Relaxed structures from a DFT study of N on Si's site at the 30° Shockley partial in Si (Fd-3m)

They can include metastable forms and reference structures, such as a clean host or a free molecule. Learned potentials proposed many of the starting structures, and made any amorphous part.

The defect in the dipole's cell (NSi575, charge +1), relaxed in r2SCAN:
576
Lattice="20.5541 -18.8822 0.9265 19.5229 18.8822 -0.7957 0 0 15.3992" pbc="T T T"
Si 11.992 9.029 -0.318
Si 27.576 9.804 -0.273
Si 16.5 5.889 -0.151
Si 25.388 6.668 -0.172
Si 25.365 9.016 -0.184
Si 14.226 9.826 -0.212
Si 14.246 12.2 -0.2
Si 16.554 3.532 -0.081
Si 23.234 3.529 -0.064
Si 23.177 5.881 -0.122
Si 18.726 6.669 -0.122
Si 18.705 9.026 -0.142
Si 20.929 9.807 -0.135
Si 20.935 12.164 -0.111
Si 23.156 12.948 -0.136
Si 16.492 12.96 -0.125
Si 16.542 15.319 -0.057
Si 23.187 15.304 -0.073
Si 21.026 2.74 -0.041
Si 18.785 16.109 -0.028
Si 12.381 -0.413 0.144
Si 18.933 -0.397 0.085
Si 14.556 0.388 0.073
Si 21.143 0.387 0.065
Si 12.423 -2.781 0.267
Si 25.775 -2.735 0.261
Si 28.096 -6.651 0.406
Si 10.289 -6.039 0.433
Si 10.283 -3.729 0.436
Si 30.327 -5.827 0.505
Si 30.349 -3.43 0.453
Si 8.052 -6.741 0.551
Si 5.872 -2.777 0.666
Si 32.607 -2.705 0.842
Si 5.939 -0.395 0.835
Si 3.772 0.41 0.922
Si 39.508 -0.404 1.042
Si 37.307 0.403 1.084
Si 4.056 2.763 1.155
Si 6.327 3.528 1.239
Si 32.806 -0.366 1.286
Si 6.374 5.894 1.317
Si 33.107 3.618 1.44
Si 33.133 5.953 1.481
Si 8.624 6.647 1.517
Si 28.71 6.69 1.598
Si 28.695 9.034 1.624
Si 10.874 9.841 1.578
Si 9.177 -0.625 1.718
Si 10.949 2.692 1.681
Si 30.907 2.864 1.67
Si 13.136 5.878 1.681
Si 26.507 5.898 1.746
Si 15.354 9.036 1.727
Si 13.174 3.514 1.765
Si 26.544 3.549 1.809
Si 19.845 5.883 1.814
Si 15.366 6.672 1.756
Si 22.063 6.664 1.804
Si 22.037 9.018 1.788
Si 17.588 9.811 1.78
Si 24.254 9.798 1.75
Si 24.251 12.148 1.773
Si 17.603 12.17 1.802
Si 19.833 12.953 1.822
Si 24.509 0.395 1.945
Si 17.685 2.746 1.868
Si 24.352 2.745 1.865
Si 19.904 3.527 1.874
Si 19.879 15.311 1.889
Si 22.106 16.106 1.876
Si 15.609 -0.399 2.045
Si 22.299 -0.397 1.982
Si 28.84 -0.374 1.979
Si 11.242 0.365 2.039
Si 17.818 0.393 2.009
Si 17.956 -16.117 2.09
Si 20.182 -15.319 2.072
Si 20.235 -12.962 2.146
Si 20.188 -3.532 2.116
Si 15.73 -2.754 2.13
Si 22.408 -2.75 2.122
Si 15.821 -12.153 2.203
Si 22.466 -12.178 2.164
Si 15.824 -9.805 2.228
Si 22.486 -9.818 2.196
Si 18.04 -9.022 2.191
Si 24.72 -9.039 2.244
Si 18.021 -6.669 2.18
Si 24.712 -6.677 2.225
Si 13.573 -5.908 2.241
Si 20.239 -5.886 2.171
Si 13.53 -3.553 2.193
Si 26.911 -3.526 2.226
Si 11.389 -9.07 2.345
Si 26.943 -5.889 2.304
Si 9.166 -2.886 2.326
Si 29.133 -2.702 2.306
Si 30.898 0.613 2.304
Si 29.2 -9.851 2.402
Si 11.377 -6.73 2.369
Si 31.451 -6.656 2.463
Si 6.942 -5.963 2.494
Si 6.957 -3.623 2.542
Si 33.7 -5.905 2.657
Si 33.753 -3.543 2.735
Si 7.236 0.361 2.693
Si 36.014 -2.773 2.812
Si 2.706 -0.407 2.84
Si 0.517 0.402 2.882
Si 36.286 -0.419 3.022
Si 34.129 0.393 3.109
Si 7.469 2.702 3.149
Si 34.203 2.77 3.303
Si 32.029 6.725 3.423
Si 9.743 3.428 3.536
Si 29.792 3.721 3.549
Si 9.749 5.821 3.477
Si 29.792 6.027 3.546
Si 11.991 9.027 3.531
Si 11.986 6.645 3.578
Si 14.231 9.807 3.646
Si 27.585 9.804 3.576
Si 14.321 2.736 3.732
Si 27.658 2.771 3.729
Si 16.493 5.891 3.702
Si 23.185 5.883 3.728
Si 18.722 6.668 3.731
Si 25.395 6.677 3.677
Si 18.703 9.027 3.712
Si 25.369 9.026 3.667
Si 20.929 9.809 3.717
Si 14.257 12.173 3.664
Si 20.939 12.167 3.741
Si 16.496 12.949 3.733
Si 23.163 12.951 3.715
Si 21.033 2.743 3.811
Si 16.546 3.53 3.772
Si 23.24 3.53 3.787
Si 16.554 15.307 3.805
Si 23.205 15.309 3.777
Si 18.789 16.105 3.832
Si 18.976 -0.392 3.928
Si 25.536 -0.398 3.929
Si 21.187 0.392 3.91
Si 27.703 0.406 3.869
Si 21.273 -16.115 3.987
Si 16.884 -15.307 4.038
Si 23.515 -15.323 4.016
Si 19.066 -2.746 4.031
Si 12.23 -0.429 4.048
Si 14.448 0.386 3.953
Si 16.92 -12.951 4.107
Si 23.573 -12.963 4.092
Si 19.139 -12.167 4.081
Si 19.148 -9.811 4.112
Si 21.372 -9.031 4.118
Si 21.354 -6.674 4.105
Si 16.909 -5.887 4.106
Si 23.58 -5.897 4.134
Si 16.856 -3.535 4.055
Si 23.532 -3.541 4.071
Si 12.417 -2.775 4.123
Si 25.751 -2.746 4.112
Si 25.816 -12.189 4.159
Si 12.512 -9.827 4.244
Si 25.843 -9.821 4.183
Si 14.717 -9.023 4.163
Si 14.698 -6.674 4.156
Si 28.083 -9.043 4.3
Si 28.093 -6.663 4.253
Si 10.245 -5.915 4.29
Si 10.225 -3.554 4.298
Si 30.346 -3.455 4.289
Si 8.047 -6.731 4.401
Si 30.331 -5.844 4.351
Si 5.912 -2.801 4.514
Si 32.63 -2.739 4.647
Si 6.11 -0.436 4.637
Si 3.895 0.387 4.745
Si 30.947 0.615 4.755
Si 39.512 -0.41 4.934
Si 33 -0.41 4.997
Si 37.337 0.404 4.981
Si 4.074 2.752 4.999
Si 6.339 3.515 5.075
Si 33.139 3.625 5.244
Si 6.38 5.884 5.16
Si 33.146 5.962 5.32
Si 30.943 2.874 5.374
Si 8.627 6.641 5.364
Si 10.873 9.836 5.429
Si 10.921 2.678 5.546
Si 13.126 5.868 5.535
Si 28.692 6.737 5.498
Si 28.689 9.069 5.503
Si 13.159 3.5 5.619
Si 26.502 5.904 5.603
Si 15.359 6.666 5.614
Si 15.35 9.033 5.591
Si 22.038 9.017 5.638
Si 17.586 9.809 5.635
Si 24.254 9.798 5.602
Si 24.248 12.146 5.629
Si 29.003 -0.357 5.717
Si 17.689 2.748 5.715
Si 24.353 2.746 5.724
Si 19.905 3.528 5.723
Si 26.549 3.551 5.65
Si 19.847 5.883 5.663
Si 22.065 6.664 5.653
Si 17.603 12.17 5.662
Si 19.834 12.954 5.677
Si 19.883 15.312 5.746
Si 22.112 16.106 5.725
Si 17.846 0.396 5.834
Si 17.963 -16.111 5.942
Si 20.187 -15.313 5.928
Si 15.645 -0.398 5.853
Si 22.273 -0.399 5.876
Si 24.476 0.396 5.858
Si 20.238 -12.956 5.999
Si 22.467 -12.172 6.018
Si 15.832 -12.145 6.045
Si 22.488 -9.812 6.047
Si 18.044 -9.019 6.043
Si 18.02 -6.666 6.035
Si 20.238 -5.886 6.025
Si 13.538 -3.552 6.042
Si 20.184 -3.531 5.971
Si 15.738 -2.752 5.973
Si 22.402 -2.752 5.979
Si 11.09 0.346 5.989
Si 15.828 -9.797 6.078
Si 24.722 -9.034 6.096
Si 24.717 -6.671 6.074
Si 13.58 -5.904 6.085
Si 26.951 -5.883 6.148
Si 26.921 -3.515 6.068
Si 29.154 -2.693 6.136
Si 11.39 -9.059 6.171
Si 11.381 -6.724 6.171
Si 29.199 -9.858 6.251
Si 31.446 -6.665 6.314
Si 9.142 -2.878 6.306
Si 6.941 -5.974 6.358
Si 6.942 -3.633 6.426
Si 33.695 -5.915 6.506
Si 33.744 -3.555 6.572
Si 7.082 0.389 6.648
Si 36 -2.774 6.66
Si 2.744 -0.405 6.666
Si 0.542 0.397 6.736
Si 36.227 -0.415 6.886
Si 34.067 0.435 6.933
Si 9.136 -0.624 6.959
Si 7.442 2.72 7.02
Si 34.184 2.793 7.142
Si 29.84 3.601 7.343
Si 9.743 5.828 7.332
Si 32.035 6.737 7.261
Si 9.729 3.439 7.393
Si 29.832 5.945 7.381
Si 11.982 6.648 7.431
Si 11.99 9.029 7.383
Si 25.386 6.674 7.531
Si 25.364 9.021 7.519
Si 14.224 9.825 7.505
Si 27.578 9.801 7.452
Si 14.242 12.201 7.532
Si 14.332 2.735 7.578
Si 27.673 2.774 7.575
Si 16.553 3.533 7.62
Si 23.233 3.529 7.64
Si 16.5 5.89 7.552
Si 23.178 5.882 7.583
Si 18.726 6.668 7.581
Si 18.705 9.026 7.563
Si 20.93 9.807 7.567
Si 20.936 12.164 7.594
Si 23.157 12.947 7.568
Si 16.488 12.962 7.588
Si 23.188 15.303 7.634
Si 27.906 0.433 7.673
Si 21.026 2.741 7.663
Si 16.535 15.323 7.664
Si 18.78 16.108 7.686
Si 21.278 -16.117 7.837
Si 12.382 -0.413 7.843
Si 18.938 -0.394 7.795
Si 25.675 -0.395 7.767
Si 14.556 0.388 7.772
Si 21.151 0.389 7.784
Si 16.877 -15.304 7.885
Si 23.521 -15.327 7.86
Si 23.575 -12.967 7.939
Si 19.138 -12.166 7.932
Si 16.849 -3.532 7.909
Si 23.542 -3.531 7.921
Si 19.06 -2.747 7.886
Si 16.917 -12.948 7.956
Si 25.819 -12.197 8.006
Si 19.15 -9.809 7.964
Si 25.842 -9.828 8.031
Si 14.714 -9.024 8.013
Si 21.375 -9.027 7.97
Si 14.689 -6.676 8.009
Si 21.361 -6.669 7.955
Si 16.901 -5.886 7.959
Si 23.589 -5.89 7.984
Si 12.424 -2.781 7.968
Si 25.772 -2.747 7.96
Si 12.498 -9.803 8.092
Si 28.081 -9.048 8.149
Si 28.086 -6.668 8.102
Si 10.29 -6.039 8.138
Si 10.284 -3.729 8.137
Si 30.325 -3.463 8.131
Si 30.32 -5.851 8.201
Si 8.054 -6.744 8.264
Si 5.874 -2.78 8.37
Si 32.6 -2.767 8.482
Si 5.942 -0.397 8.546
Si 3.775 0.407 8.64
Si 32.88 -0.43 8.754
Si 39.486 -0.405 8.794
Si 37.272 0.398 8.856
Si 4.057 2.762 8.861
Si 6.327 3.527 8.942
Si 6.373 5.893 9.019
Si 33.137 3.634 9.096
Si 30.916 0.624 9.207
Si 33.14 5.967 9.164
Si 8.623 6.646 9.22
Si 30.931 2.908 9.3
Si 28.725 6.665 9.349
Si 10.872 9.839 9.28
Si 9.181 -0.626 9.416
Si 10.949 2.692 9.381
Si 13.135 5.878 9.382
Si 26.51 5.9 9.444
Si 15.353 9.035 9.438
Si 28.704 9.017 9.354
Si 13.174 3.515 9.464
Si 26.547 3.553 9.493
Si 19.844 5.881 9.515
Si 15.365 6.671 9.461
Si 22.062 6.664 9.506
Si 22.038 9.017 9.489
Si 17.586 9.813 9.483
Si 24.255 9.797 9.454
Si 24.253 12.146 9.475
Si 17.6 12.173 9.51
Si 19.83 12.954 9.527
Si 17.684 2.744 9.569
Si 24.359 2.743 9.565
Si 19.902 3.526 9.576
Si 19.875 15.312 9.598
Si 22.103 16.105 9.581
Si 15.605 -0.4 9.746
Si 22.32 -0.397 9.703
Si 28.928 -0.401 9.717
Si 11.244 0.365 9.739
Si 17.813 0.392 9.712
Si 24.543 0.394 9.684
Si 17.948 -16.118 9.79
Si 20.178 -15.322 9.775
Si 20.192 -3.53 9.82
Si 15.729 -2.755 9.832
Si 22.414 -2.749 9.83
Si 20.231 -12.963 9.85
Si 22.464 -12.179 9.867
Si 15.83 -12.148 9.896
Si 15.827 -9.801 9.927
Si 22.485 -9.818 9.898
Si 18.043 -9.02 9.892
Si 24.719 -9.04 9.946
Si 18.023 -6.667 9.882
Si 24.713 -6.676 9.926
Si 13.573 -5.909 9.945
Si 20.243 -5.884 9.874
Si 13.53 -3.555 9.895
Si 26.911 -3.529 9.925
Si 26.946 -5.894 10.002
Si 9.168 -2.886 10.028
Si 29.147 -2.738 10.007
Si 29.197 -9.852 10.105
Si 11.391 -9.073 10.053
Si 11.377 -6.732 10.073
Si 31.441 -6.66 10.166
Si 6.944 -5.964 10.202
Si 6.96 -3.624 10.245
Si 33.67 -5.863 10.376
Si 7.247 0.362 10.394
Si 33.689 -3.476 10.468
Si 35.961 -2.753 10.517
Si 2.698 -0.408 10.556
Si 0.504 0.401 10.609
Si 36.057 -0.386 10.752
Si 7.473 2.703 10.85
Si 33.789 0.437 10.87
Si 34.155 2.778 11.001
Si 32.031 6.691 11.125
Si 9.745 3.43 11.237
Si 9.751 5.823 11.178
Si 11.99 9.03 11.233
Si 29.846 3.535 11.306
Si 29.834 5.894 11.272
Si 11.986 6.648 11.279
Si 14.224 9.824 11.347
Si 27.588 9.798 11.289
Si 14.32 2.735 11.431
Si 27.65 2.779 11.414
Si 16.494 5.886 11.402
Si 23.186 5.881 11.428
Si 18.721 6.667 11.43
Si 25.397 6.67 11.379
Si 18.704 9.025 11.41
Si 25.371 9.02 11.367
Si 20.929 9.808 11.416
Si 14.239 12.199 11.368
Si 20.941 12.165 11.44
Si 23.164 12.949 11.415
Si 16.481 12.966 11.431
Si 21.035 2.741 11.509
Si 16.546 3.527 11.471
Si 23.243 3.528 11.487
Si 16.524 15.329 11.506
Si 23.208 15.307 11.476
Si 18.766 16.11 11.53
Si 18.971 -0.396 11.627
Si 21.181 0.389 11.611
Si 27.848 0.447 11.615
Si 21.265 -16.115 11.692
Si 16.858 -15.32 11.733
Si 23.509 -15.322 11.719
Si 19.063 -2.75 11.733
Si 12.228 -0.43 11.748
Si 25.648 -0.391 11.651
Si 14.444 0.385 11.652
Si 16.901 -12.964 11.809
Si 23.571 -12.962 11.794
Si 19.125 -12.174 11.783
Si 19.143 -9.816 11.814
Si 21.37 -9.03 11.82
Si 21.36 -6.671 11.808
Si 16.904 -5.895 11.807
Si 23.589 -5.889 11.838
Si 16.853 -3.541 11.756
Si 23.548 -3.531 11.776
Si 12.417 -2.776 11.824
Si 25.777 -2.738 11.821
Si 25.814 -12.189 11.861
Si 12.508 -9.853 11.947
Si 25.841 -9.821 11.885
Si 14.711 -9.04 11.865
Si 14.694 -6.688 11.858
Si 28.079 -9.044 12.004
Si 28.086 -6.664 11.958
Si 10.246 -5.918 11.993
Si 10.225 -3.556 12
Si 30.318 -3.482 12
Si 8.05 -6.735 12.108
Si 30.319 -5.862 12.059
Si 5.913 -2.797 12.211
Si 6.121 -0.434 12.333
Si 32.508 -2.6 12.376
Si 3.91 0.39 12.439
Si 39.422 -0.401 12.625
Si 37.207 0.413 12.689
Si 4.076 2.754 12.698
Si 32.467 -0.179 12.815
Si 6.341 3.518 12.774
Si 6.382 5.886 12.859
Si 33.056 3.499 12.974
Si 33.088 5.871 13.03
N 30.875 0.651 13.112
Si 30.908 2.479 13.141
Si 8.629 6.644 13.064
Si 10.874 9.84 13.132
Si 10.922 2.678 13.246
Si 13.126 5.868 13.235
Si 28.717 6.676 13.198
Si 28.7 9.025 13.197
Si 13.159 3.5 13.319
Si 26.508 5.891 13.3
Si 15.359 6.665 13.309
Si 15.351 9.031 13.281
Si 22.037 9.016 13.336
Si 17.585 9.811 13.329
Si 24.254 9.795 13.301
Si 24.249 12.143 13.327
Si 17.602 12.172 13.35
Si 29.282 -0.174 13.439
Si 17.689 2.745 13.413
Si 24.357 2.742 13.419
Si 19.905 3.527 13.421
Si 26.554 3.54 13.36
Si 19.847 5.882 13.36
Si 22.064 6.663 13.351
Si 19.833 12.955 13.369
Si 19.881 15.313 13.433
Si 22.11 16.107 13.417
Si 17.838 0.393 13.53
Si 24.49 0.39 13.541
Si 17.929 -16.11 13.65
Si 20.166 -15.315 13.626
Si 15.639 -0.401 13.55
Si 22.282 -0.403 13.56
Si 20.231 -12.956 13.7
Si 22.465 -12.166 13.717
Si 22.495 -9.802 13.747
Si 18.024 -9.043 13.743
Si 18.01 -6.684 13.734
Si 20.23 -5.896 13.724
Si 13.536 -3.558 13.742
Si 20.181 -3.539 13.67
Si 15.734 -2.755 13.672
Si 22.401 -2.755 13.678
Si 11.091 0.346 13.69
Si 15.786 -12.204 13.751
Si 15.804 -9.841 13.779
Si 24.733 -9.014 13.797
Si 24.741 -6.64 13.777
Si 13.577 -5.912 13.785
Si 26.979 -3.436 13.778
Si 29.244 -2.575 13.848
Si 11.39 -9.076 13.872
Si 11.38 -6.737 13.871
Si 26.984 -5.829 13.853
Si 29.2 -9.854 13.953
Si 31.442 -6.659 14.021
Si 9.142 -2.876 14.005
Si 6.937 -5.967 14.053
Si 6.942 -3.628 14.122
Si 33.672 -5.857 14.197
Si 33.69 -3.471 14.275
Si 2.741 -0.403 14.339
Si 7.088 0.392 14.344
Si 35.965 -2.753 14.362
Si 0.537 0.402 14.396
Si 36.062 -0.388 14.59
Si 9.139 -0.623 14.659
Si 33.835 0.445 14.707
Si 7.445 2.722 14.718
Si 34.154 2.785 14.886
Si 9.745 5.828 15.031
Si 32.023 6.702 14.971
Si 9.731 3.44 15.092
Si 29.864 3.472 15.073
Si 29.844 5.852 15.074
Si 11.984 6.648 15.13
Si 27.918 0.428 15.347
Si 14.334 2.735 15.277
Si 27.659 2.763 15.291
Si 25.687 -0.389 15.436
Si 21.274 -16.115 15.53
Si 16.853 -15.312 15.6
Si 23.519 -15.324 15.553
Si 23.576 -12.963 15.635
Si 19.126 -12.171 15.632
Si 16.846 -3.538 15.606
Si 23.547 -3.53 15.617
Si 19.055 -2.75 15.582
Si 16.902 -12.959 15.662
Si 25.821 -12.192 15.703
Si 19.145 -9.815 15.662
Si 25.847 -9.821 15.73
Si 14.705 -9.041 15.712
Si 21.371 -9.029 15.668
Si 14.684 -6.688 15.707
Si 21.361 -6.671 15.653
Si 16.895 -5.893 15.657
Si 23.59 -5.887 15.683
Si 12.493 -9.83 15.791
Si 28.085 -9.036 15.848
